Relaxed structures from a DFT study of these cases:
- a 2-atom Mg cluster on monolayer WSe2
- a single Mg adatom on monolayer WSe2
- a 3-atom Mg cluster on monolayer WSe2
- a 4-atom Mg cluster on monolayer WSe2
- a 5-atom Mg cluster on monolayer WSe2
- a 6-atom Mg cluster on monolayer WSe2

They can include metastable forms and reference structures, such as a clean host or a free molecule. Learned potentials proposed many of the starting structures, and made any amorphous part.

A slab (Mg5Se32W16), relaxed in rev-vdW-DF2:
53
Lattice="13.2181 0 0 6.609 11.4472 0 0 0 21.8338" pbc="T T F"
Se 1.65 0.954 1.988
Se 4.957 0.954 1.979
Se 8.261 0.954 1.991
Se 11.568 0.955 1.996
Se 3.301 3.818 1.983
Se 6.609 3.816 1.979
Se 9.914 3.817 1.986
Se 13.22 3.815 1.981
Se 4.956 6.68 1.988
Se 8.264 6.679 1.991
Se 11.568 6.677 1.981
Se 14.872 6.676 1.981
Se 6.613 9.537 1.987
Se 9.913 9.536 1.991
Se 13.217 9.539 1.986
Se 16.523 9.537 1.996
W 3.309 0.01 3.663
W 6.601 0.005 3.668
W 9.911 0.001 3.674
W 4.957 2.862 3.661
W 8.253 2.866 3.668
W 11.569 2.872 3.667
W 14.871 2.865 3.667
W 3.302 5.721 3.667
W 6.602 5.715 3.663
W 9.918 5.719 3.664
W 13.23 5.717 3.662
W 4.965 8.583 3.675
W 8.256 8.588 3.676
W 11.571 8.584 3.664
W 14.863 8.577 3.667
W 6.615 11.441 3.675
Se 3.307 3.814 5.35
Se 1.657 0.959 5.354
Se 4.954 0.964 5.352
Se 8.258 0.956 5.351
Se 11.568 0.957 5.351
Se 6.599 3.813 5.352
Se 9.907 3.815 5.362
Se 13.225 3.818 5.362
Se 4.955 6.671 5.354
Se 8.253 6.667 5.362
Se 11.569 6.675 5.358
Se 14.872 6.67 5.363
Se 6.613 9.537 5.368
Se 13.216 9.545 5.362
Se 16.52 9.536 5.351
Se 9.918 9.552 5.362
Mg 9.963 5.788 7.882
Mg 11.535 8.515 7.867
Mg 13.155 5.766 8.188
Mg 8.331 8.545 8.255
Mg 10.689 7.197 10.545

A slab (Mg6Se32W16), relaxed in r2SCAN+rVV10:
54
Lattice="13.1976 0 0 6.5988 11.4295 0 0 0 21.8" pbc="T T F"
Se 11.543 6.669 1.95
Se 1.647 0.942 1.958
Se 4.934 0.951 1.995
Se 8.255 0.955 2.004
Se 11.556 0.95 2.002
Se 3.299 3.808 2.003
Se 6.596 3.809 1.987
Se 9.904 3.814 1.996
Se 13.219 3.826 2.012
Se 4.95 6.668 2.011
Se 8.252 6.682 2.005
Se 14.839 6.665 2.008
Se 6.611 9.527 2.013
Se 9.908 9.531 2.014
Se 13.19 9.514 1.997
Se 16.494 9.523 1.99
W 9.927 5.746 3.647
W 13.178 11.422 3.648
W 0.035 0.015 3.661
W 3.269 0.018 3.663
W 1.659 2.806 3.654
W 4.952 2.852 3.663
W 8.228 2.872 3.656
W 11.574 2.867 3.656
W 6.608 5.696 3.662
W 13.148 5.748 3.661
W 16.49 5.709 3.668
W 11.548 8.532 3.661
W 8.268 8.583 3.679
W 14.845 8.578 3.665
W 18.129 8.586 3.664
W 16.501 11.404 3.663
Se 4.945 0.947 5.324
Se 8.239 0.947 5.31
Se 11.55 0.958 5.328
Se 3.298 3.799 5.321
Se 9.912 3.817 5.309
Se 13.219 3.817 5.34
Se 4.952 6.667 5.319
Se 8.259 6.662 5.338
Se 14.836 6.67 5.321
Se 6.598 9.529 5.339
Se 9.919 9.533 5.34
Se 13.188 9.524 5.321
Se 1.643 0.946 5.386
Se 6.593 3.805 5.351
Se 11.523 6.66 5.393
Se 16.488 9.517 5.351
Mg 13.09 0.042 7.618
Mg 9.866 5.422 7.736
Mg 9.085 2.3 7.807
Mg 12.13 3.106 7.85
Mg 11.086 0.874 9.689
Mg 10.261 3.687 10.233

A slab (Mg6Se32W16), relaxed in r2SCAN+rVV10:
54
Lattice="13.1976 0 0 6.5988 11.4295 0 0 0 21.8" pbc="T T F"
Se 1.658 0.959 2.02
Se 4.957 0.953 1.981
Se 8.242 0.954 1.991
Se 11.544 0.952 1.998
Se 3.295 3.812 1.99
Se 6.591 3.803 1.994
Se 9.889 3.807 1.993
Se 13.212 3.816 2.007
Se 4.95 6.662 1.991
Se 8.25 6.665 1.987
Se 11.551 6.667 2.011
Se 14.856 6.661 1.996
Se 6.601 9.527 1.995
Se 9.905 9.533 2.008
Se 13.198 9.538 1.983
Se 16.5 9.524 1.997
W 4.934 2.846 3.647
W 11.541 2.861 3.649
W 14.835 8.575 3.638
W 3.328 0.012 3.672
W 6.591 0.012 3.656
W 9.882 0.004 3.655
W 1.663 2.876 3.687
W 8.237 2.852 3.66
W 3.31 5.699 3.664
W 6.598 5.714 3.654
W 9.881 5.706 3.659
W 13.211 5.713 3.676
W 4.959 8.558 3.656
W 8.243 8.563 3.656
W 11.562 8.583 3.663
W 19.789 11.426 3.668
Se 1.65 0.948 5.336
Se 8.236 0.956 5.344
Se 11.54 0.961 5.321
Se 6.585 3.811 5.315
Se 9.892 3.802 5.325
Se 4.963 6.661 5.33
Se 8.24 6.665 5.327
Se 11.536 6.666 5.329
Se 6.604 9.518 5.326
Se 9.897 9.524 5.328
Se 16.505 9.518 5.311
Se 4.964 0.949 5.37
Se 3.285 3.827 5.382
Se 13.205 3.814 5.353
Se 14.87 6.647 5.353
Se 13.19 9.537 5.357
Mg 13.095 11.182 7.635
Mg 14.769 5.034 7.665
Mg 15.291 8.637 7.747
Mg 12.505 7.413 7.959
Mg 14.595 6.778 10.097
Mg 13.471 9.452 10.057

A slab (Mg6Se32W16), relaxed in r2SCAN+rVV10:
54
Lattice="13.1976 0 0 6.5988 11.4295 0 0 0 21.8" pbc="T T F"
Se 1.648 0.956 1.998
Se 4.951 0.957 1.999
Se 8.244 0.955 2.017
Se 11.551 0.954 2.016
Se 3.3 3.81 2.01
Se 6.596 3.807 1.999
Se 9.899 3.782 1.962
Se 13.2 3.807 1.998
Se 4.946 6.666 1.999
Se 8.244 6.664 1.988
Se 11.553 6.664 1.988
Se 14.852 6.666 1.999
Se 6.575 9.539 1.962
Se 9.898 9.531 1.988
Se 13.221 9.538 1.965
Se 16.496 9.519 2.017
W 9.899 5.656 3.624
W 8.199 8.602 3.624
W 11.595 8.599 3.625
W 3.3 0.019 3.66
W 9.897 -0.001 3.673
W 1.649 2.857 3.672
W 4.95 2.857 3.673
W 8.26 2.881 3.666
W 11.537 2.881 3.666
W 3.3 5.715 3.673
W 6.583 5.706 3.661
W 13.214 5.705 3.66
W 4.975 8.57 3.666
W 14.823 8.568 3.667
W 6.614 11.409 3.666
W 13.182 11.41 3.667
Se 1.655 0.95 5.348
Se 8.244 0.956 5.327
Se 11.552 0.955 5.327
Se 3.299 3.809 5.345
Se 6.599 3.816 5.35
Se 13.198 3.816 5.349
Se 4.955 6.665 5.35
Se 8.27 6.68 5.313
Se 11.527 6.678 5.317
Se 9.897 9.502 5.317
Se 16.498 9.518 5.327
Se 4.942 0.95 5.35
Se 9.899 3.827 5.364
Se 14.842 6.663 5.35
Se 6.614 9.516 5.364
Se 13.181 9.515 5.363
Mg 6.782 5.818 7.718
Mg 13.033 5.828 7.731
Mg 9.908 11.232 7.733
Mg 9.914 5.797 7.813
Mg 8.323 8.543 7.813
Mg 11.513 8.556 7.793

A slab (Mg6Se32W16), relaxed in r2SCAN+rVV10:
54
Lattice="13.1976 0 0 6.5988 11.4295 0 0 0 21.8" pbc="T T F"
Se 1.637 0.96 1.984
Se 4.961 0.96 1.983
Se 8.253 0.959 2.002
Se 11.543 0.958 2.001
Se 3.299 3.812 1.979
Se 6.607 3.811 2.001
Se 9.898 3.809 2.026
Se 13.189 3.811 2.001
Se 4.953 6.665 1.999
Se 8.251 6.66 2.002
Se 11.545 6.66 2
Se 14.843 6.665 1.999
Se 6.598 9.524 1.98
Se 9.899 9.509 1.984
Se 13.199 9.523 1.979
Se 16.497 9.529 1.999
W 3.299 0 3.615
W 9.899 0 3.667
W 11.56 2.849 3.68
W 1.657 2.868 3.654
W 4.943 2.868 3.654
W 8.235 2.851 3.68
W 3.3 5.708 3.657
W 6.599 5.714 3.667
W 9.899 5.729 3.68
W 13.197 5.715 3.667
W 4.956 8.576 3.658
W 8.236 8.573 3.655
W 11.561 8.572 3.655
W 14.841 8.576 3.657
W 6.593 11.419 3.655
W 13.203 11.418 3.654
Se 1.677 0.936 5.341
Se 4.92 0.937 5.338
Se 8.234 0.943 5.345
Se 11.562 0.942 5.346
Se 3.3 3.8 5.334
Se 6.582 3.803 5.347
Se 9.898 3.81 5.346
Se 13.212 3.802 5.345
Se 4.943 6.67 5.328
Se 8.247 6.684 5.345
Se 11.55 6.684 5.346
Se 14.853 6.67 5.328
Se 6.608 9.53 5.335
Se 13.189 9.529 5.335
Se 16.497 9.518 5.328
Se 9.9 9.556 5.341
Mg 6.41 1.707 7.839
Mg 13.479 1.848 7.859
Mg 3.35 1.867 7.889
Mg 9.829 7.893 7.859
Mg 8.257 10.535 7.866
Mg 11.496 10.461 7.887

A slab (Mg6Se32W16), relaxed in r2SCAN+rVV10:
54
Lattice="13.1976 0 0 6.5988 11.4295 0 0 0 21.8" pbc="T T F"
Se 1.652 0.943 1.964
Se 4.941 0.95 1.987
Se 8.255 0.954 2.003
Se 11.556 0.954 1.998
Se 3.295 3.805 2.006
Se 6.588 3.815 1.984
Se 9.907 3.815 1.992
Se 13.216 3.821 2.006
Se 4.951 6.669 2.01
Se 8.25 6.676 2.006
Se 11.543 6.677 1.95
Se 14.837 6.664 2.01
Se 6.604 9.526 2.015
Se 9.898 9.524 2.009
Se 13.191 9.52 1.99
Se 16.496 9.515 1.988
W 8.225 2.881 3.647
W 9.934 5.745 3.647
W 13.179 11.423 3.649
W 0.034 0.018 3.662
W 3.287 0.016 3.659
W 1.654 2.808 3.658
W 4.953 2.847 3.661
W 11.574 2.867 3.659
W 3.299 5.712 3.668
W 6.602 5.701 3.669
W 13.143 5.744 3.658
W 11.555 8.546 3.66
W 8.257 8.575 3.678
W 14.842 8.581 3.664
W 18.131 8.579 3.671
W 16.507 11.398 3.656
Se 4.948 0.949 5.332
Se 8.245 0.951 5.302
Se 11.545 0.957 5.331
Se 3.298 3.8 5.321
Se 6.589 3.803 5.349
Se 9.907 3.815 5.311
Se 4.949 6.665 5.333
Se 8.264 6.66 5.349
Se 14.833 6.669 5.317
Se 6.6 9.531 5.347
Se 9.916 9.532 5.33
Se 13.192 9.526 5.328
Se 1.654 0.946 5.375
Se 13.21 3.816 5.357
Se 11.53 6.667 5.383
Se 16.484 9.515 5.351
Mg 13.094 0.055 7.583
Mg 9.922 5.414 7.707
Mg 9.118 2.3 7.783
Mg 12.155 3.12 7.833
Mg 11.118 0.89 9.664
Mg 10.266 3.689 10.2

A slab (Mg6Se32W16), relaxed in r2SCAN+rVV10:
54
Lattice="13.1976 0 0 6.5988 11.4295 0 0 0 21.8" pbc="T T F"
Se 1.649 0.962 1.998
Se 4.953 0.953 1.995
Se 8.248 0.957 1.977
Se 11.545 0.952 1.993
Se 3.292 3.806 1.986
Se 6.595 3.812 1.993
Se 9.904 3.813 1.997
Se 13.205 3.808 1.989
Se 4.936 6.659 2.012
Se 8.248 6.668 1.988
Se 11.562 6.659 2.011
Se 14.849 6.683 1.985
Se 6.59 9.522 2.01
Se 9.906 9.522 2.01
Se 13.195 9.525 1.975
Se 16.498 9.526 1.981
W 14.843 8.606 3.646
W 13.217 11.428 3.65
W 3.307 0.01 3.664
W 9.88 0.004 3.651
W 13.188 0.009 3.664
W 4.949 2.855 3.659
W 8.246 2.856 3.653
W 11.551 2.851 3.66
W 14.849 2.87 3.668
W 6.616 5.71 3.662
W 9.883 5.714 3.662
W 13.229 5.702 3.658
W 16.465 5.697 3.653
W 8.248 8.562 3.669
W 11.573 8.572 3.665
W 18.124 8.572 3.665
Se 4.966 0.95 5.33
Se 11.532 0.949 5.332
Se 1.65 0.955 5.344
Se 8.248 0.962 5.331
Se 6.608 3.806 5.325
Se 9.89 3.807 5.321
Se 4.943 6.65 5.325
Se 8.248 6.666 5.345
Se 11.554 6.651 5.33
Se 6.594 9.523 5.325
Se 9.903 9.524 5.325
Se 13.209 9.536 5.345
Se 16.486 9.539 5.341
Se 3.309 3.79 5.375
Se 13.187 3.792 5.375
Se 14.845 6.695 5.392
Mg 1.676 2.808 7.55
Mg 14.842 8.66 7.555
Mg 16.412 5.774 7.737
Mg 13.361 5.76 7.774
Mg 14.948 4.265 10.097
Mg 14.903 7.176 10.111

A slab (Mg6Se32W16), relaxed in r2SCAN+rVV10:
54
Lattice="13.1976 0 0 6.5988 11.4295 0 0 0 21.8" pbc="T T F"
Se 1.619 0.987 1.91
Se 4.951 1.001 1.889
Se 8.234 0.993 1.904
Se 11.526 0.988 1.912
Se 3.282 3.849 1.91
Se 9.883 3.847 1.902
Se 13.179 3.844 1.901
Se 6.586 3.85 1.902
Se 4.932 6.706 1.915
Se 8.227 6.682 1.891
Se 11.524 6.697 1.903
Se 14.834 6.713 1.941
Se 6.542 9.564 1.878
Se 9.877 9.576 1.892
Se 13.212 9.565 1.89
Se 16.474 9.556 1.956
W 3.304 0.038 3.548
W 6.583 0.024 3.547
W 8.201 8.626 3.506
W 11.543 8.65 3.523
W 13.167 0.002 3.562
W 9.874 0.063 3.585
W 4.937 2.905 3.565
W 8.231 2.902 3.574
W 11.533 2.898 3.575
W 14.827 2.905 3.571
W 6.58 5.743 3.571
W 9.867 5.748 3.563
W 13.17 5.731 3.567
W 16.503 5.745 3.583
W 14.811 8.621 3.609
W 18.15 8.597 3.595
Se 1.655 0.961 5.228
Se 4.921 0.987 5.239
Se 8.213 0.999 5.232
Se 11.543 0.996 5.234
Se 3.288 3.825 5.246
Se 6.586 3.847 5.24
Se 13.175 3.837 5.245
Se 9.881 3.853 5.237
Se 14.829 6.649 5.232
Se 8.248 6.764 5.223
Se 11.511 6.767 5.215
Se 4.948 6.694 5.255
Se 6.647 9.558 5.254
Se 13.066 9.601 5.264
Se 16.518 9.592 5.26
Mg 9.791 9.592 5.603
Mg 14.815 8.612 7.011
Mg 9.967 7.261 7.335
Mg 3.31 1.124 7.427
Mg 10.069 9.89 8.576
Mg 13.119 7.952 9.165
Se 10.726 7.657 9.758

A slab (Mg6Se32W16), relaxed in PBEsol:
54
Lattice="13.0828 0 0 6.5414 11.33 0 0 0 21.6103" pbc="T T F"
Se 9.812 3.753 1.922
Se 8.168 6.604 1.947
Se 11.456 6.605 1.947
Se 6.521 9.453 1.922
Se 9.813 9.451 1.947
Se 13.103 9.453 1.923
Se 1.638 0.948 1.961
Se 4.904 0.948 1.96
Se 8.172 0.947 1.974
Se 11.453 0.948 1.974
Se 3.271 3.777 1.975
Se 6.537 3.776 1.961
Se 13.087 3.777 1.961
Se 4.904 6.606 1.961
Se 14.72 6.606 1.96
Se 16.354 9.435 1.974
W 3.271 0.017 3.634
W 9.812 0 3.636
W 4.908 2.831 3.643
W 14.716 2.831 3.643
W 8.187 2.856 3.632
W 11.437 2.856 3.632
W 9.812 5.614 3.592
W 6.526 5.656 3.634
W 13.097 5.657 3.634
W 16.353 5.667 3.643
W 4.931 8.494 3.633
W 8.133 8.523 3.592
W 11.491 8.523 3.593
W 14.694 8.494 3.632
W 6.557 11.309 3.632
W 13.068 11.311 3.632
Se 1.638 0.939 5.327
Se 4.904 0.939 5.327
Se 8.172 0.947 5.298
Se 11.453 0.947 5.297
Se 3.271 3.777 5.321
Se 6.544 3.781 5.328
Se 9.812 3.799 5.338
Se 13.08 3.781 5.327
Se 4.911 6.609 5.328
Se 8.202 6.623 5.293
Se 11.422 6.623 5.295
Se 14.713 6.61 5.327
Se 6.561 9.431 5.338
Se 9.811 9.413 5.295
Se 13.065 9.431 5.338
Se 16.353 9.436 5.298
Mg 6.712 5.761 7.678
Mg 12.927 5.769 7.687
Mg 9.819 11.145 7.689
Mg 9.825 5.739 7.771
Mg 8.243 8.47 7.772
Mg 11.412 8.481 7.755

A slab (Mg6Se32W16), relaxed in rev-vdW-DF2:
54
Lattice="13.2181 0 0 6.609 11.4472 0 0 0 21.8338" pbc="T T F"
Se 1.653 0.957 1.988
Se 4.956 0.958 1.988
Se 8.259 0.955 2
Se 11.567 0.955 1.999
Se 3.305 3.816 1.998
Se 6.606 3.815 1.988
Se 9.914 3.797 1.962
Se 13.221 3.814 1.988
Se 4.954 6.675 1.988
Se 8.256 6.674 1.98
Se 11.571 6.674 1.98
Se 14.873 6.675 1.988
Se 6.593 9.548 1.962
Se 9.914 9.546 1.98
Se 13.234 9.548 1.962
Se 16.523 9.537 2
W 9.914 5.686 3.639
W 8.229 8.604 3.639
W 11.598 8.604 3.639
W 3.304 0.015 3.671
W 9.914 0 3.677
W 1.651 2.861 3.676
W 4.958 2.861 3.676
W 8.266 2.878 3.669
W 11.561 2.877 3.668
W 3.305 5.725 3.676
W 6.596 5.716 3.671
W 13.231 5.716 3.671
W 4.973 8.581 3.669
W 14.854 8.582 3.668
W 6.62 11.435 3.668
W 13.206 11.435 3.668
Se 8.256 0.957 5.348
Se 11.571 0.957 5.348
Se 8.278 6.687 5.347
Se 11.549 6.687 5.345
Se 9.913 9.52 5.345
Se 16.523 9.534 5.348
Se 1.655 0.952 5.369
Se 4.954 0.952 5.368
Se 3.304 3.816 5.365
Se 6.609 3.819 5.369
Se 9.914 3.829 5.374
Se 13.218 3.819 5.369
Se 4.96 6.676 5.369
Se 14.867 6.676 5.368
Se 6.621 9.533 5.373
Se 13.206 9.532 5.374
Mg 6.712 5.782 7.894
Mg 9.917 5.752 7.92
Mg 13.12 5.781 7.895
Mg 8.287 8.573 7.92
Mg 11.546 8.575 7.915
Mg 9.912 11.333 7.895

A slab (Mg6Se32W16), relaxed in PBEsol:
54
Lattice="13.0828 0 0 6.5414 11.33 0 0 0 21.6103" pbc="T T F"
Se 8.177 0.946 1.937
Se 13.084 9.439 1.939
Se 16.352 9.439 1.94
Se 4.909 0.945 1.956
Se 11.445 0.945 1.956
Se 1.635 0.958 1.955
Se 3.261 3.775 1.955
Se 6.535 3.779 1.952
Se 9.819 3.779 1.953
Se 13.092 3.775 1.953
Se 4.894 6.602 1.966
Se 8.177 6.609 1.95
Se 11.46 6.603 1.965
Se 14.719 6.621 1.958
Se 6.532 9.44 1.967
Se 9.821 9.44 1.968
W 3.274 0.01 3.63
W 9.795 -0.001 3.619
W 13.079 0.01 3.63
W 4.906 2.831 3.628
W 8.176 2.831 3.618
W 11.45 2.831 3.628
W 14.717 2.839 3.643
W 6.55 5.661 3.628
W 9.804 5.662 3.628
W 13.098 5.653 3.63
W 16.338 5.654 3.63
W 8.176 8.49 3.632
W 11.471 8.495 3.632
W 14.717 8.528 3.623
W 17.966 8.495 3.632
W 13.1 11.328 3.618
Se 1.635 0.944 5.323
Se 4.921 0.941 5.304
Se 11.433 0.941 5.304
Se 8.176 0.953 5.305
Se 3.281 3.761 5.348
Se 6.551 3.774 5.299
Se 9.803 3.774 5.298
Se 13.071 3.762 5.349
Se 4.906 6.596 5.311
Se 8.177 6.608 5.311
Se 11.449 6.596 5.311
Se 6.537 9.441 5.298
Se 9.816 9.441 5.297
Se 13.092 9.453 5.323
Se 16.344 9.454 5.322
Se 14.717 6.633 5.352
Mg 1.639 2.799 7.585
Mg 14.72 8.599 7.598
Mg 13.207 5.735 7.811
Mg 16.257 5.733 7.792
Mg 14.751 4.22 10.186
Mg 14.747 7.166 10.214

A slab (Mg6Se32W16), relaxed in rev-vdW-DF2:
54
Lattice="13.2181 0 0 6.609 11.4472 0 0 0 21.8338" pbc="T T F"
Se 1.652 0.964 1.983
Se 4.959 0.955 1.987
Se 8.261 0.957 1.969
Se 11.564 0.955 1.987
Se 3.297 3.814 1.986
Se 6.604 3.817 1.984
Se 9.919 3.817 1.984
Se 13.226 3.814 1.984
Se 4.947 6.671 1.994
Se 8.261 6.678 1.981
Se 11.576 6.671 1.993
Se 14.871 6.689 1.989
Se 6.602 9.539 1.995
Se 9.92 9.539 1.996
Se 13.221 9.538 1.969
Se 16.52 9.538 1.971
W 3.306 0.01 3.668
W 9.896 -0.001 3.657
W 13.216 0.009 3.667
W 4.957 2.86 3.668
W 8.261 2.86 3.659
W 11.568 2.86 3.668
W 14.869 2.864 3.678
W 6.618 5.719 3.666
W 9.906 5.721 3.666
W 13.232 5.714 3.667
W 16.509 5.714 3.667
W 8.261 8.579 3.671
W 11.588 8.584 3.665
W 14.868 8.615 3.663
W 18.154 8.584 3.666
W 13.236 11.444 3.657
Se 6.617 3.814 5.348
Se 9.906 3.814 5.346
Se 6.604 9.538 5.345
Se 9.92 9.538 5.344
Se 4.97 0.949 5.35
Se 11.553 0.95 5.351
Se 1.652 0.953 5.37
Se 8.261 0.961 5.353
Se 3.311 3.802 5.389
Se 13.211 3.804 5.389
Se 4.956 6.668 5.352
Se 8.262 6.676 5.358
Se 11.567 6.668 5.352
Se 14.868 6.698 5.395
Se 13.226 9.549 5.368
Se 16.514 9.551 5.366
Mg 1.664 2.853 7.693
Mg 14.878 8.696 7.729
Mg 13.36 5.813 8.034
Mg 16.447 5.82 7.984
Mg 14.956 4.232 10.376
Mg 14.94 7.269 10.45
